Relaxed structures: F-43m CdSe(110) on Imma MgB7(011)

3 cells of CdSe(110) on 2 of MgB7(011), with [001] along [100]; the film is strained by +1.8% and −2.6% in the plane and +0.8% along its normal. The learned potential PET-MAD placed the film on the substrate, for up to three pairs of terminations. DFT then relaxed up to 6 Å on each side of the interface, with the rest of the substrate held and the rest of the film rigid, and the same atoms of each slab alone.

The interface (168 B, 33 Cd, 24 Mg and 33 Se atoms), relaxed in r2SCAN+rVV10:
258
Lattice="5.9545 0 0 0 13.1902 0 0 0 56" pbc="T T F"
B 1.6 0.401 7.244
B 4.358 0.41 7.245
B 2.128 2.179 7.199
B 3.829 2.177 7.194
B 1.381 7.005 7.245
B 4.578 6.996 7.244
B 0.851 8.772 7.194
B 5.105 8.774 7.199
Mg 3 4.418 7.342
Mg 0.023 11.013 7.342
B 5.952 5.987 7.484
B 2.975 12.582 7.484
B 0.001 0.289 7.775
B 2.978 6.884 7.775
B 2.978 1.001 8.119
B 0.001 7.596 8.119
B 0.91 2.99 8.169
B 5.045 2.989 8.171
B 2.068 9.584 8.171
B 3.888 9.585 8.169
B 0.002 4.529 8.41
B 2.979 11.124 8.41
B 5.954 1.719 8.992
B 2.977 8.314 8.992
B 1.452 4.094 9.449
B 4.429 10.69 9.449
B 4.506 4.096 9.453
Mg 1.512 6.505 9.541
Mg 4.441 6.507 9.542
B 1.529 10.691 9.453
Mg 1.464 13.102 9.542
Mg 4.489 13.1 9.541
B 2.978 4.867 9.585
B 0.001 11.462 9.585
B 1.466 2.366 9.837
B 4.488 2.367 9.839
B 1.511 8.962 9.839
B 4.444 8.961 9.837
B 2.978 1.473 9.884
B 0.001 8.069 9.884
B 0.001 4.807 10.258
B 2.978 11.402 10.258
B 0.001 1.979 10.833
B 2.978 8.574 10.833
B 0.92 3.521 11.103
B 5.037 3.521 11.105
B 0 6.387 11.146
B 2.059 10.116 11.105
B 3.897 10.116 11.103
B 2.977 12.982 11.146
B 2.977 5.556 11.187
B 0 12.151 11.187
B 0 0.638 11.92
B 2.977 7.233 11.92
B 1.506 6.164 12.042
B 4.448 6.164 12.042
B 1.471 12.759 12.042
B 4.484 12.759 12.042
Mg 2.977 1.877 12.095
Mg 0 8.472 12.095
B 2.05 4.406 12.192
B 3.904 4.406 12.192
B 0.927 11.001 12.192
B 5.027 11.001 12.192
B 0.927 0.485 13.462
B 5.027 0.485 13.462
B 2.05 7.08 13.462
B 3.904 7.08 13.462
Mg 0 3.014 13.558
B 1.506 5.321 13.612
B 4.448 5.321 13.612
Mg 2.977 9.609 13.558
B 1.471 11.916 13.612
B 4.484 11.916 13.612
B 2.977 4.253 13.734
B 0 10.848 13.734
B 0 5.15 14.47
B 2.977 5.938 14.482
B 2.977 11.745 14.47
B 0 12.534 14.482
B 2.05 1.345 14.569
B 3.904 1.345 14.569
B 0.927 7.94 14.569
B 5.027 7.94 14.569
B 2.977 2.877 14.802
B 0 9.472 14.802
B 2.977 0.075 15.424
B 0 6.67 15.424
B 1.506 2.495 15.808
B 4.448 2.495 15.808
B 1.471 9.09 15.808
B 4.483 9.09 15.808
B 0 3.369 15.854
B 2.977 9.964 15.854
Mg 1.489 4.928 16.022
Mg 4.466 4.928 16.022
Mg 1.489 11.523 16.022
Mg 4.466 11.523 16.022
B 1.506 0.765 16.236
B 4.448 0.765 16.236
B 2.977 6.487 16.191
B 1.471 7.36 16.236
B 4.483 7.36 16.236
B 0 13.082 16.191
B 2.977 3.185 16.621
B 0 9.78 16.621
B 2.977 0.383 17.242
B 0 6.978 17.242
B 2.05 1.915 17.475
B 3.904 1.915 17.475
B 0.927 8.51 17.475
B 5.027 8.51 17.475
B 0 3.917 17.562
B 2.977 4.706 17.574
B 2.977 10.512 17.562
B 0 11.301 17.574
B 0 5.603 18.311
B 2.977 12.198 18.311
B 1.471 4.534 18.432
B 4.483 4.534 18.432
B 1.506 11.129 18.432
B 4.448 11.129 18.432
Mg 0 0.247 18.486
Mg 2.977 6.842 18.486
B 0.927 2.775 18.582
B 5.027 2.775 18.582
B 2.05 9.371 18.582
B 3.904 9.371 18.582
Mg 2.977 1.383 19.949
B 0.927 5.45 19.852
B 5.027 5.45 19.852
Mg 0 7.979 19.949
B 2.05 12.045 19.852
B 3.904 12.045 19.852
B 1.471 3.691 20.002
B 4.484 3.691 20.002
B 1.506 10.286 20.002
B 4.448 10.286 20.002
B 0 2.623 20.124
B 2.977 9.218 20.124
B 2.979 3.511 20.873
B 0.003 4.293 20.858
B 2.045 6.329 20.941
B 3.902 6.327 20.933
B 5.952 10.14 20.871
B 2.982 10.896 20.867
B 0.926 12.923 20.952
B 5.027 12.919 20.966
B 0.002 1.263 21.195
B 2.978 7.857 21.181
B 2.979 5.042 21.78
B 0.005 11.648 21.822
B 1.471 0.885 22.194
B 4.496 0.878 22.225
B 1.51 7.464 22.21
B 4.434 7.466 22.192
B 2.988 1.747 22.265
B 5.945 8.316 22.327
Mg 4.491 3.306 22.449
Mg 1.5 9.898 22.447
Mg 1.506 3.334 22.491
B 0.005 4.906 22.503
Mg 4.478 9.931 22.49
B 2.983 11.503 22.536
B 1.521 5.739 22.594
B 4.434 5.736 22.576
B 1.466 12.34 22.609
B 4.502 12.34 22.641
B 0.01 1.552 23.032
B 2.986 8.132 23.005
B 2.979 5.325 23.598
B 0.018 11.94 23.657
B 0.933 0.293 23.843
B 2.082 6.855 23.839
B 3.902 6.856 23.823
B 5.059 0.287 23.893
B 3.007 2.278 24.041
B 0.017 3.023 24.118
B 5.907 8.884 24.116
B 2.953 9.589 24.059
B 2.993 3.922 24.623
Mg 5.832 5.344 24.684
B 0.06 10.565 24.767
Mg 2.812 11.937 24.778
B 2.127 1.066 24.872
B 1.575 2.872 24.857
B 4.429 2.935 24.907
B 0.924 7.677 24.858
B 1.419 9.437 24.898
B 4.446 9.406 24.854
B 3.883 1.041 24.965
B 5.025 7.572 24.981
Se 4.692 10.802 26.44
Cd 1.066 1.444 26.779
Cd 2.768 4.345 26.815
Cd 2.228 8.418 26.791
Se 4.407 1.87 26.938
Se 4.387 6.784 26.946
Cd 5.833 11.002 28.881
Se 1.369 0.019 29.049
Se 1.367 4.499 29.06
Cd 5.884 6.799 29.107
Se 1.463 8.92 29.251
Cd 5.924 2.253 29.433
Se 4.444 11.075 31.193
Cd 2.848 13.161 31.241
Cd 2.839 4.526 31.257
Se 4.383 6.646 31.278
Se 4.226 2.262 31.358
Cd 2.999 8.891 31.379
Se 1.378 0.041 33.452
Cd 5.856 2.24 33.453
Se 1.378 4.438 33.452
Cd 5.856 6.636 33.453
Se 1.378 8.835 33.452
Cd 5.856 11.033 33.453
Cd 2.879 0.041 35.632
Se 4.355 2.24 35.631
Cd 2.879 4.438 35.632
Se 4.355 6.636 35.631
Cd 2.879 8.835 35.632
Se 4.355 11.033 35.631
Se 1.378 0.041 37.809
Cd 5.856 2.24 37.81
Se 1.378 4.438 37.809
Cd 5.856 6.636 37.81
Se 1.378 8.835 37.809
Cd 5.856 11.033 37.81
Cd 2.879 0.041 39.988
Se 4.355 2.24 39.988
Cd 2.879 4.438 39.988
Se 4.355 6.636 39.988
Cd 2.879 8.835 39.988
Se 4.355 11.033 39.988
Se 1.378 0.041 42.166
Cd 5.856 2.24 42.167
Se 1.378 4.438 42.166
Cd 5.856 6.636 42.167
Se 1.378 8.835 42.166
Cd 5.856 11.033 42.167
Cd 2.917 0.052 44.294
Cd 2.917 4.449 44.294
Cd 2.917 8.845 44.294
Se 4.397 2.251 44.373
Se 4.397 6.647 44.373
Se 4.397 11.044 44.373
Se 1.386 0.061 46.462
Se 1.386 4.458 46.462
Se 1.386 8.854 46.462
Cd 5.864 2.259 46.626
Cd 5.864 6.656 46.626
Cd 5.864 11.053 46.626
Cd 3.353 0.063 48.161
Cd 3.353 4.46 48.161
Cd 3.353 8.857 48.161
Se 4.525 2.261 48.876
Se 4.525 6.657 48.876
Se 4.525 11.054 48.876

The strained slab of F-43m CdSe(110) alone (33 Cd and 33 Se atoms), relaxed in r2SCAN+rVV10:
66
Lattice="5.9545 0 0 0 13.1902 0 0 0 35.84" pbc="T T F"
Se 4.411 1.884 6.856
Se 4.409 6.285 6.855
Se 4.408 10.681 6.857
Cd 3.244 4.084 7.568
Cd 3.24 8.483 7.573
Cd 3.237 12.879 7.576
Cd 5.754 1.888 9.102
Cd 5.754 6.282 9.101
Cd 5.754 10.68 9.104
Se 1.279 4.085 9.268
Se 1.275 8.482 9.27
Se 1.274 12.879 9.273
Se 4.286 1.877 11.353
Cd 2.807 4.074 11.435
Se 4.286 6.273 11.352
Cd 2.807 8.47 11.435
Se 4.284 10.669 11.354
Cd 2.808 12.868 11.437
Cd 5.743 1.865 13.563
Se 1.264 4.064 13.562
Cd 5.743 6.262 13.563
Se 1.264 8.46 13.562
Cd 5.743 10.659 13.563
Se 1.264 12.857 13.562
Se 4.242 1.865 15.741
Cd 2.766 4.064 15.741
Se 4.242 6.262 15.741
Cd 2.766 8.46 15.741
Se 4.242 10.659 15.741
Cd 2.766 12.857 15.741
Cd 5.743 1.865 17.92
Se 1.264 4.064 17.919
Cd 5.743 6.262 17.92
Se 1.264 8.46 17.919
Cd 5.743 10.659 17.92
Se 1.264 12.857 17.919
Se 4.242 1.865 20.097
Cd 2.766 4.064 20.098
Se 4.242 6.262 20.097
Cd 2.766 8.46 20.098
Se 4.242 10.659 20.097
Cd 2.766 12.857 20.098
Cd 5.743 1.865 22.277
Se 1.264 4.064 22.276
Cd 5.743 6.262 22.277
Se 1.264 8.46 22.276
Cd 5.743 10.659 22.277
Se 1.264 12.857 22.276
Cd 2.804 4.074 24.404
Cd 2.804 8.471 24.404
Cd 2.804 12.868 24.404
Se 4.284 1.876 24.483
Se 4.284 6.273 24.483
Se 4.284 10.67 24.483
Se 1.273 4.083 26.572
Se 1.273 8.48 26.572
Se 1.273 12.877 26.572
Cd 5.75 1.885 26.736
Cd 5.75 6.282 26.736
Cd 5.75 10.678 26.736
Cd 3.24 4.085 28.271
Cd 3.24 8.482 28.271
Cd 3.24 12.879 28.271
Se 4.412 1.886 28.985
Se 4.412 6.283 28.985
Se 4.412 10.68 28.985
